Relaxed structures from a DFT study of these cases:
- H2 adsorbed on a full inhibitor layer of ethanol (bound by EtOH + OH* → C2H5O* + H2O; 4.1 per nm²) on amorphous TiO2 with 4.1 OH per nm²
- the reaction C2H5O* + H2 → EtOH + H* at a full inhibitor layer of ethanol (bound by EtOH + OH* → C2H5O* + H2O; 4.1 per nm²) on amorphous TiO2 with 4.1 OH per nm²

They can include metastable forms and reference structures, such as a clean host or a free molecule. Learned potentials proposed many of the starting structures, and made any amorphous part.

A slab (C12H32O75Ti36), relaxed in r2SCAN+rVV10 with the first 47 atoms held:
155
Lattice="13 0 0 -6.5 11.2583 0 0 0 30" pbc="T T F"
O 7.145 3.862 6
O -3.152 5.491 6.403
O 4.19 3.112 6.476
O 3.922 0.177 6.751
Ti 8.773 4.061 6.781
O -2.293 8.465 6.923
O 9.6 2.466 7.042
Ti 5.65 3.967 7.07
Ti -2.344 6.75 7.475
Ti 3.905 1.723 7.724
O 5.365 5.664 7.66
Ti -2.189 10.043 7.885
O -0.652 6.258 7.987
Ti 9.406 1.253 8.396
O 8.118 4.448 8.43
O 4.618 8.38 8.356
O 4.009 11.092 8.418
O 5.609 2.754 8.466
O 7.615 0.843 8.588
O 2.293 1.978 8.579
O -0.467 9.516 8.633
O -3.709 9.711 8.83
Ti 5.281 6.845 9.042
O 4.681 0.531 9.054
O -3.212 6.684 9.059
O 7.301 7.459 9.077
O 1.489 4.777 9.332
O 6.505 10.214 9.357
Ti 4.756 9.804 9.48
Ti 6.247 1.338 9.596
Ti 8.244 5.801 9.605
Ti 0.101 5.889 9.558
Ti -5.105 9.102 9.731
O 9.809 2.031 9.945
O 3.756 6.204 9.909
Ti 1.299 1.832 10.098
Ti 0.307 9.35 10.187
O 2.165 9.78 10.227
O -0.526 1.768 10.281
O 6.402 5.481 10.282
O 0.693 7.411 10.531
Ti 2.87 4.807 10.566
O -1.097 5.112 10.661
O 4.293 3.589 10.766
O 5.373 8.192 10.752
O -0.17 11.157 10.923
O 1.778 0.325 10.963
O 6.796 2.591 11.057
O 8.905 5.026 11.149
Ti 10.99 1.401 11.189
O 1.799 3.08 11.329
O -1.363 8.973 11.31
O 4.397 10.713 11.267
Ti 5.806 4.265 11.445
O -4.402 8.735 11.43
Ti -2.447 4.915 11.818
Ti 2.669 10.094 11.945
O 10.71 3.037 12.14
O 1.999 5.453 12.132
O 8.794 0.699 12.174
Ti -2.842 8.592 12.29
O 4.717 5.637 12.407
Ti 1.482 7.275 12.383
Ti 5.057 7.558 12.378
O 3.146 8.174 12.438
O 0.944 9.397 12.423
O -2.459 6.752 12.505
Ti 2.202 0.139 12.724
Ti 7.479 1.836 12.652
Ti -0.709 10.451 12.661
O -2.681 10.56 12.764
O 6.824 7.041 12.975
O 11.939 1.187 13.077
Ti 1.887 3.495 13.189
O 6.364 3.927 13.31
O 6.194 0.831 13.371
O 2.269 1.715 13.531
O 5.483 9.017 13.526
O -5.526 10.376 13.606
O -2.228 4.727 13.783
O 0.575 7.066 13.845
Ti -1.434 2.968 13.867
O 0.281 3.585 13.978
Ti 7.36 8.397 13.978
Ti 5.488 10.852 14
O 8.413 2.608 14.105
O -3.706 8.19 14.064
O -1.028 9.268 14.122
Ti 4.786 5.002 14.227
O 3.546 10.63 14.188
O 3.256 4.082 14.266
Ti -2.94 6.415 14.339
O 4.423 6.708 14.793
O 8.533 5.654 14.92
Ti 7.502 4.159 14.979
Ti -0.138 8.251 15.268
O 10.823 2.412 15.403
O 12.551 0.003 15.631
H 5.089 0.358 15.571
O 7.842 0.381 15.635
O -1.558 6.671 15.567
O 5.929 4.628 15.678
O 6.854 8.095 15.691
O 1.515 8.916 15.667
Ti 9.082 1.896 15.78
Ti 2.832 10.137 15.787
H 1.647 1.712 15.88
H 5.648 1.994 15.949
H 0.556 5.063 15.942
H -5.093 10.51 16.057
Ti 5.158 7.643 16.203
C 5.563 0.975 16.332
O 8.244 3.261 16.506
H -1.88 4.881 16.547
O 4.152 9.12 16.526
H -2.666 9.844 16.463
C -5.846 11.165 16.509
C 6.904 0.412 16.742
C -1.321 5.81 16.701
C 1.25 1.27 16.795
C 0.158 5.532 16.842
O -0.945 8.802 16.844
O 9.764 0.437 17.019
H -2.908 8.176 16.959
H 3.13 4.149 17.055
H 0.721 6.45 17.052
C -2.291 9.068 17.145
H 0.286 10.647 17.106
H 4.914 1.01 17.212
H 0.51 1.951 17.217
H 7.883 6.185 17.448
H 6.808 10.674 17.425
H 2.07 1.164 17.51
H 3.373 4.652 17.547
H 7.33 1.007 17.559
H 11.552 1.244 17.61
H -1.717 6.318 17.585
H 0.326 4.864 17.689
O 5.257 6.736 17.733
C 10.764 0.609 18.02
H 5.89 4.834 18.114
H 4.69 10.886 18.24
C 6.036 5.845 18.505
C 7.505 6.216 18.471
C -2.448 9.5 18.59
H -3.499 9.705 18.808
H -1.868 10.402 18.792
H 7.66 7.223 18.865
H 9.7 2.203 19.017
H 8.081 5.51 19.073
C 10.151 1.236 19.255
H -2.102 8.715 19.266
H 5.651 5.88 19.531
H 9.378 0.591 19.677
H 10.919 1.396 20.014

A slab (C12H32O75Ti36), relaxed in r2SCAN+rVV10 with the first 47 atoms held:
155
Lattice="13 0 0 -6.5 11.2583 0 0 0 30" pbc="T T F"
O 7.145 3.862 6
O -3.152 5.491 6.403
O 4.19 3.112 6.476
O 3.922 0.177 6.751
Ti 8.773 4.061 6.781
O -2.293 8.465 6.923
O 9.6 2.466 7.042
Ti 5.65 3.967 7.07
Ti -2.344 6.75 7.475
Ti 3.905 1.723 7.724
O 5.365 5.664 7.66
Ti -2.189 10.043 7.885
O -0.652 6.258 7.987
Ti 9.406 1.253 8.396
O 8.118 4.448 8.43
O 4.618 8.38 8.356
O 4.009 11.092 8.418
O 5.609 2.754 8.466
O 7.615 0.843 8.588
O 2.293 1.978 8.579
O -0.467 9.516 8.633
O -3.709 9.711 8.83
Ti 5.281 6.845 9.042
O 4.681 0.531 9.054
O -3.212 6.684 9.059
O 7.301 7.459 9.077
O 1.489 4.777 9.332
O 6.505 10.214 9.357
Ti 4.756 9.804 9.48
Ti 6.247 1.338 9.596
Ti 8.244 5.801 9.605
Ti 0.101 5.889 9.558
Ti -5.105 9.102 9.731
O 9.809 2.031 9.945
O 3.756 6.204 9.909
Ti 1.299 1.832 10.098
Ti 0.307 9.35 10.187
O 2.165 9.78 10.227
O -0.526 1.768 10.281
O 6.402 5.481 10.282
O 0.693 7.411 10.531
Ti 2.87 4.807 10.566
O -1.097 5.112 10.661
O 4.293 3.589 10.766
O 5.373 8.192 10.752
O -0.17 11.157 10.923
O 1.778 0.325 10.963
O 6.797 2.591 11.055
O 8.902 5.024 11.148
Ti 10.989 1.404 11.188
O 1.799 3.08 11.328
O -1.359 8.971 11.319
O 4.402 10.714 11.276
Ti 5.808 4.262 11.443
O -4.405 8.742 11.43
Ti -2.45 4.919 11.815
Ti 2.666 10.097 11.949
O 10.702 3.041 12.139
O 2.003 5.451 12.131
O 8.788 0.704 12.164
Ti -2.846 8.592 12.289
O 4.726 5.631 12.41
Ti 1.486 7.272 12.376
Ti 5.063 7.551 12.378
O 3.148 8.17 12.433
O 0.945 9.396 12.426
O -2.47 6.754 12.502
Ti 2.204 0.136 12.722
Ti 7.476 1.841 12.654
Ti -0.707 10.449 12.667
O -2.679 10.554 12.77
O 6.835 7.048 12.97
O 11.952 1.199 13.069
Ti 1.892 3.493 13.19
O 6.374 3.919 13.309
O 6.19 0.835 13.367
O 2.282 1.715 13.525
O 5.478 8.996 13.544
O -5.535 10.39 13.604
O -2.219 4.736 13.778
O 0.563 7.05 13.83
Ti -1.437 2.981 13.863
O 0.284 3.576 13.979
Ti 7.356 8.407 13.981
Ti 5.458 10.852 13.962
O 8.42 2.602 14.113
O -3.703 8.195 14.067
O -1.016 9.284 14.149
O 3.528 10.62 14.143
Ti 4.792 4.992 14.229
O 3.256 4.084 14.268
Ti -2.949 6.421 14.34
O 4.43 6.695 14.794
O 8.533 5.643 14.921
Ti 7.505 4.147 14.987
Ti -0.122 8.232 15.258
O 10.83 2.427 15.404
H 1.165 1.107 15.473
H 5.093 0.342 15.576
O 7.849 0.376 15.617
O -1.571 6.674 15.57
O 1.541 8.895 15.617
O 5.941 11.248 15.619
O 5.928 4.606 15.682
O 6.868 8.076 15.69
Ti 9.094 1.893 15.787
Ti 2.829 10.13 15.757
H 0.572 5.089 15.864
H 5.647 1.976 15.969
C 0.511 0.687 16.243
Ti 5.164 7.65 16.191
C 5.571 0.952 16.34
O 8.249 3.251 16.516
H -1.856 4.854 16.506
O 4.145 9.119 16.505
H -4.794 10.19 16.59
C 6.919 0.39 16.731
C -1.303 5.784 16.675
H -2.535 9.849 16.668
H 0.072 1.524 16.796
C 0.181 5.518 16.786
O -0.835 8.737 16.89
O 9.764 0.424 17.005
H 0.734 6.433 17.028
H -2.808 8.166 17.095
H 0.309 10.621 17.088
H 4.932 0.971 17.227
C -5.21 11.024 17.155
C -2.15 9.028 17.286
H 7.895 6.226 17.441
H 2.112 0.32 17.616
H 7.348 0.979 17.551
H 0.366 4.817 17.603
H -1.689 6.262 17.58
O 5.26 6.753 17.726
H -5.842 10.613 17.944
H 4.948 10.987 17.939
H 11.227 1.488 17.972
C 10.713 0.525 18.063
H 5.919 4.866 18.137
C 6.055 5.885 18.511
C 7.519 6.274 18.465
H 7.661 7.292 18.835
C -2.199 9.395 18.756
H -1.582 10.273 18.957
H 8.105 5.589 19.081
H -3.225 9.614 19.06
C 10.004 0.413 19.395
H -1.825 8.572 19.369
H 9.262 1.206 19.511
H 5.674 5.933 19.537
H 5.226 8.655 19.461
H 3 10.707 19.477
H 5.409 9.046 20.068
H 10.723 0.493 20.213

A slab (C12H30O75Ti36), relaxed in r2SCAN+rVV10 with the first 47 atoms held:
153
Lattice="13 0 0 -6.5 11.2583 0 0 0 30" pbc="T T F"
O 7.145 3.862 6
O -3.152 5.491 6.403
O 4.19 3.112 6.476
O 3.922 0.177 6.751
Ti 8.773 4.061 6.781
O -2.293 8.465 6.923
O 9.6 2.466 7.042
Ti 5.65 3.967 7.07
Ti -2.344 6.75 7.475
Ti 3.905 1.723 7.724
O 5.365 5.664 7.66
Ti -2.189 10.043 7.885
O -0.652 6.258 7.987
Ti 9.406 1.253 8.396
O 8.118 4.448 8.43
O 4.618 8.38 8.356
O 4.009 11.092 8.418
O 5.609 2.754 8.466
O 7.615 0.843 8.588
O 2.293 1.978 8.579
O -0.467 9.516 8.633
O -3.709 9.711 8.83
Ti 5.281 6.845 9.042
O 4.681 0.531 9.054
O -3.212 6.684 9.059
O 7.301 7.459 9.077
O 1.489 4.777 9.332
O 6.505 10.214 9.357
Ti 4.756 9.804 9.48
Ti 6.247 1.338 9.596
Ti 8.244 5.801 9.605
Ti 0.101 5.889 9.558
Ti -5.105 9.102 9.731
O 9.809 2.031 9.945
O 3.756 6.204 9.909
Ti 1.299 1.832 10.098
Ti 0.307 9.35 10.187
O 2.165 9.78 10.227
O -0.526 1.768 10.281
O 6.402 5.481 10.282
O 0.693 7.411 10.531
Ti 2.87 4.807 10.566
O -1.097 5.112 10.661
O 4.293 3.589 10.766
O 5.373 8.192 10.752
O -0.17 11.157 10.923
O 1.778 0.325 10.963
O 6.796 2.591 11.057
O 8.905 5.026 11.148
Ti 10.99 1.401 11.189
O 1.8 3.08 11.329
O -1.363 8.972 11.31
O 4.397 10.714 11.268
Ti 5.805 4.265 11.445
O -4.401 8.733 11.429
Ti -2.447 4.917 11.818
Ti 2.669 10.093 11.946
O 10.709 3.038 12.14
O 1.998 5.453 12.131
O 8.793 0.7 12.172
Ti -2.841 8.59 12.291
O 4.715 5.635 12.406
Ti 1.482 7.274 12.381
Ti 5.057 7.556 12.377
O 3.146 8.174 12.436
O 0.944 9.398 12.423
O -2.459 6.751 12.507
Ti 2.201 0.139 12.724
Ti 7.478 1.836 12.652
Ti -0.71 10.451 12.66
O -2.682 10.56 12.765
O 6.824 7.039 12.974
O 11.939 1.188 13.076
Ti 1.886 3.495 13.19
O 6.362 3.927 13.311
O 6.192 0.831 13.37
O 2.268 1.715 13.531
O 5.482 9.014 13.525
O -5.528 10.376 13.603
O -2.231 4.726 13.783
O 0.572 7.064 13.842
Ti -1.436 2.968 13.867
O 0.278 3.586 13.975
Ti 7.359 8.396 13.977
Ti 5.485 10.851 13.995
O 8.411 2.609 14.107
O -3.706 8.188 14.065
O -1.032 9.267 14.12
Ti 4.785 5 14.228
O 3.543 10.627 14.18
O 3.251 4.086 14.269
Ti -2.943 6.413 14.342
O 4.425 6.705 14.793
O 8.53 5.652 14.923
Ti 7.499 4.156 14.983
Ti -0.14 8.248 15.264
O 10.822 2.411 15.403
O 12.541 -0.001 15.628
H 5.087 0.347 15.571
O 7.841 0.38 15.629
O -1.559 6.666 15.568
O 5.924 4.62 15.681
O 6.856 8.096 15.69
O 1.513 8.915 15.661
Ti 9.082 1.895 15.78
Ti 2.829 10.136 15.78
H 1.634 1.719 15.877
H 5.641 1.986 15.944
H 0.585 5.091 15.912
H -5.099 10.519 16.061
Ti 5.159 7.646 16.2
C 5.561 0.967 16.33
O 8.243 3.259 16.509
H -1.843 4.863 16.536
O 4.148 9.12 16.522
H -2.671 9.832 16.475
C -5.857 11.172 16.509
C 6.905 0.409 16.737
C -1.298 5.8 16.692
C 1.229 1.282 16.789
C 0.188 5.546 16.819
O -0.943 8.797 16.843
O 9.761 0.433 17.015
H 0.736 6.471 17.033
H -2.903 8.165 16.982
H 0.29 10.644 17.104
H 4.915 1.002 17.211
H 0.478 1.961 17.196
C -2.286 9.06 17.157
H 6.797 10.682 17.425
H 2.04 1.187 17.515
H 7.891 6.196 17.461
H 7.33 1.007 17.552
H -1.694 6.294 17.584
H 11.533 1.244 17.651
H 0.373 4.874 17.659
O 5.262 6.742 17.73
C 10.746 0.59 18.034
H 5.897 4.843 18.121
H 4.68 10.866 18.234
C 6.039 5.856 18.509
C 7.507 6.231 18.482
C -2.428 9.5 18.601
H -3.475 9.715 18.828
H -1.841 10.399 18.793
H 7.656 7.241 18.871
H 9.662 2.151 19.06
H 8.081 5.531 19.093
C 10.106 1.176 19.275
H -2.082 8.716 19.277
H 5.648 5.894 19.533
H 9.324 0.517 19.655
H 10.856 1.308 20.058

A slab (C10H26O74Ti36), relaxed in r2SCAN+rVV10 with the first 47 atoms held:
146
Lattice="13 0 0 -6.5 11.2583 0 0 0 30" pbc="T T F"
O 7.145 3.862 6
O -3.152 5.491 6.403
O 4.19 3.112 6.476
O 3.922 0.177 6.751
Ti 8.773 4.061 6.781
O -2.293 8.465 6.923
O 9.6 2.466 7.042
Ti 5.65 3.967 7.07
Ti -2.344 6.75 7.475
Ti 3.905 1.723 7.724
O 5.365 5.664 7.66
Ti -2.189 10.043 7.885
O -0.652 6.258 7.987
Ti 9.406 1.253 8.396
O 8.118 4.448 8.43
O 4.618 8.38 8.356
O 4.009 11.092 8.418
O 5.609 2.754 8.466
O 7.615 0.843 8.588
O 2.293 1.978 8.579
O -0.467 9.516 8.633
O -3.709 9.711 8.83
Ti 5.281 6.845 9.042
O 4.681 0.531 9.054
O -3.212 6.684 9.059
O 7.301 7.459 9.077
O 1.489 4.777 9.332
O 6.505 10.214 9.357
Ti 4.756 9.804 9.48
Ti 6.247 1.338 9.596
Ti 8.244 5.801 9.605
Ti 0.101 5.889 9.558
Ti -5.105 9.102 9.731
O 9.809 2.031 9.945
O 3.756 6.204 9.909
Ti 1.299 1.832 10.098
Ti 0.307 9.35 10.187
O 2.165 9.78 10.227
O -0.526 1.768 10.281
O 6.402 5.481 10.282
O 0.693 7.411 10.531
Ti 2.87 4.807 10.566
O -1.097 5.112 10.661
O 4.293 3.589 10.766
O 5.373 8.192 10.752
O -0.17 11.157 10.923
O 1.778 0.325 10.963
O 6.798 2.598 11.051
Ti 10.992 1.411 11.193
O 8.914 5.042 11.154
O 1.799 3.08 11.33
O -1.351 8.97 11.336
O 4.393 10.723 11.265
Ti 5.803 4.267 11.445
O -4.42 8.728 11.428
Ti -2.441 4.927 11.829
Ti 2.666 10.107 11.947
O 2.003 5.457 12.121
O 8.779 0.698 12.171
O 10.693 3.05 12.154
Ti -2.86 8.589 12.28
O 4.71 5.638 12.398
Ti 1.499 7.266 12.354
Ti 5.063 7.557 12.379
O 3.143 8.164 12.424
O 0.946 9.383 12.433
O -2.45 6.762 12.515
Ti 7.462 1.841 12.649
Ti 2.214 0.141 12.723
Ti -0.708 10.441 12.685
O -2.679 10.54 12.774
O 6.821 7.034 12.978
O 11.951 1.207 13.063
Ti 1.892 3.485 13.195
O 6.352 3.929 13.309
O 6.167 0.846 13.355
O 2.294 1.713 13.534
O 5.492 9.024 13.511
O -5.518 10.384 13.599
O -2.188 4.758 13.801
O 0.576 6.97 13.824
Ti -1.44 2.98 13.876
O 0.288 3.568 13.977
O -3.71 8.203 14.047
Ti 7.354 8.399 13.976
Ti 5.507 10.87 13.978
O 8.396 2.615 14.1
O 3.571 10.654 14.15
Ti 4.777 5.015 14.222
O -0.981 9.348 14.223
O 3.247 4.098 14.27
Ti -2.942 6.435 14.352
O 4.418 6.727 14.771
O 8.529 5.652 14.908
Ti 7.488 4.166 14.977
Ti -0.023 8.185 15.157
O 10.799 2.421 15.397
H 5.038 0.442 15.515
O 1.598 8.927 15.511
O 12.547 0.027 15.61
O 7.834 0.364 15.609
O -1.624 6.827 15.615
O 5.917 4.649 15.673
O 6.854 8.091 15.685
Ti 2.867 10.159 15.75
Ti 9.057 1.899 15.774
H 1.631 1.759 15.886
H 0.02 4.744 16.024
H 5.675 2.006 16.057
H -5.091 10.562 16.067
Ti 5.152 7.65 16.194
C 5.544 0.957 16.329
O 8.211 3.253 16.507
O 4.177 9.145 16.511
C -5.86 11.209 16.506
C 6.856 0.292 16.676
H -2.365 5.236 16.718
C 1.208 1.325 16.791
C -1.569 5.988 16.796
C -0.218 5.325 16.915
H -0.301 8.306 16.875
H 0.19 10.489 16.898
O 9.745 0.455 17.01
H 0.562 6.075 17.07
H 4.903 0.926 17.214
H 0.442 2.001 17.175
H 6.784 10.717 17.417
H 2.002 1.243 17.536
H 7.823 6.103 17.502
H 7.285 0.747 17.578
H 11.526 1.267 17.62
H -1.778 6.637 17.648
O 5.219 6.739 17.719
H -0.215 4.658 17.779
C 10.735 0.633 18.023
H 5.767 4.812 18.107
H 4.658 10.91 18.25
C 5.94 5.815 18.508
C 7.421 6.133 18.516
H 7.601 7.128 18.929
H 9.672 2.235 19.007
H 7.956 5.399 19.122
C 10.105 1.26 19.248
H 5.527 5.86 19.522
H 9.315 0.623 19.648
H 10.858 1.404 20.025

A slab (C10H26O74Ti36), relaxed in r2SCAN+rVV10 with the first 47 atoms held:
146
Lattice="13 0 0 -6.5 11.2583 0 0 0 30" pbc="T T F"
O 7.145 3.862 6
O -3.152 5.491 6.403
O 4.19 3.112 6.476
O 3.922 0.177 6.751
Ti 8.773 4.061 6.781
O -2.293 8.465 6.923
O 9.6 2.466 7.042
Ti 5.65 3.967 7.069
Ti -2.344 6.75 7.476
Ti 3.905 1.723 7.724
O 5.365 5.664 7.66
Ti -2.189 10.043 7.885
O -0.652 6.258 7.987
Ti 9.406 1.253 8.396
O 8.118 4.448 8.43
O 4.618 8.38 8.356
O 4.009 11.092 8.418
O 5.609 2.754 8.466
O 7.615 0.843 8.588
O 2.293 1.978 8.579
O -0.467 9.516 8.633
O -3.709 9.711 8.83
Ti 5.281 6.845 9.042
O 4.681 0.531 9.054
O -3.212 6.684 9.059
O 7.301 7.459 9.077
O 1.489 4.777 9.332
O 6.505 10.214 9.358
Ti 4.756 9.804 9.48
Ti 6.247 1.338 9.596
Ti 8.244 5.801 9.605
Ti 0.102 5.889 9.558
Ti -5.104 9.102 9.731
O 9.808 2.031 9.945
O 3.756 6.204 9.909
Ti 1.299 1.832 10.098
Ti 0.307 9.35 10.187
O 2.165 9.78 10.227
O -0.526 1.768 10.281
O 6.402 5.481 10.282
O 0.693 7.411 10.531
Ti 2.87 4.807 10.566
O -1.097 5.112 10.661
O 4.293 3.589 10.766
O 5.373 8.192 10.752
O -0.17 11.157 10.923
O 1.778 0.325 10.963
O 6.798 2.598 11.053
Ti 10.991 1.412 11.193
O 8.913 5.043 11.154
O 1.8 3.08 11.328
O -1.351 8.969 11.334
O 4.393 10.722 11.266
Ti 5.802 4.268 11.446
O -4.417 8.728 11.426
Ti -2.441 4.928 11.829
Ti 2.668 10.104 11.946
O 2.001 5.455 12.121
O 8.781 0.698 12.171
O 10.691 3.05 12.154
Ti -2.859 8.59 12.28
O 4.709 5.639 12.397
Ti 1.498 7.267 12.355
Ti 5.064 7.558 12.38
O 3.143 8.166 12.424
O 0.945 9.383 12.432
O -2.451 6.763 12.515
Ti 7.467 1.84 12.647
Ti 2.213 0.141 12.724
Ti -0.708 10.443 12.683
O -2.678 10.542 12.773
O 6.821 7.035 12.979
O 11.951 1.207 13.063
Ti 1.892 3.49 13.193
O 6.351 3.936 13.312
O 6.17 0.846 13.354
O 2.293 1.715 13.529
O 5.492 9.025 13.512
O -5.518 10.383 13.601
O -2.189 4.758 13.8
O 0.576 6.972 13.823
Ti -1.44 2.981 13.875
O 0.288 3.57 13.975
O -3.711 8.203 14.049
Ti 7.353 8.399 13.98
Ti 5.507 10.87 13.978
O 8.396 2.618 14.098
O 3.57 10.653 14.15
Ti 4.778 5.016 14.222
O -0.985 9.348 14.221
O 3.248 4.097 14.27
Ti -2.942 6.437 14.353
O 4.417 6.729 14.769
O 8.532 5.651 14.913
Ti 7.486 4.168 14.978
Ti -0.028 8.188 15.158
O 10.799 2.423 15.396
H 5.044 0.495 15.502
O 1.595 8.928 15.511
O 12.545 0.026 15.611
O 7.833 0.365 15.609
O -1.622 6.824 15.614
O 5.917 4.654 15.676
O 6.852 8.089 15.687
Ti 2.864 10.159 15.749
Ti 9.056 1.899 15.773
H 1.622 1.764 15.872
H 0.068 4.768 16.006
H 5.69 2.034 16.1
H -5.093 10.567 16.072
Ti 5.149 7.649 16.196
C 5.549 0.978 16.336
O 8.209 3.252 16.506
O 4.174 9.144 16.511
C -5.862 11.216 16.506
C 6.851 0.29 16.673
H -2.32 5.206 16.708
C 1.203 1.335 16.781
C -1.542 5.976 16.788
C -0.174 5.348 16.896
H -0.313 8.32 16.874
H 0.17 10.486 16.876
O 9.744 0.456 17.009
H 0.589 6.119 17.039
H 4.901 0.924 17.215
H 0.436 2.012 17.162
H 6.784 10.73 17.422
H 1.999 1.261 17.525
H 7.806 6.084 17.524
H 7.286 0.723 17.583
H 11.517 1.279 17.627
H -1.763 6.613 17.647
O 5.207 6.737 17.72
H -0.142 4.688 17.766
C 10.732 0.632 18.023
H 5.738 4.804 18.105
H 4.666 10.911 18.238
C 5.914 5.804 18.512
C 7.396 6.112 18.534
H 9.653 2.211 19.026
H 7.579 7.104 18.953
H 7.922 5.372 19.141
C 10.098 1.239 19.256
H 5.491 5.847 19.523
H 9.317 0.588 19.652
H 10.851 1.385 20.033
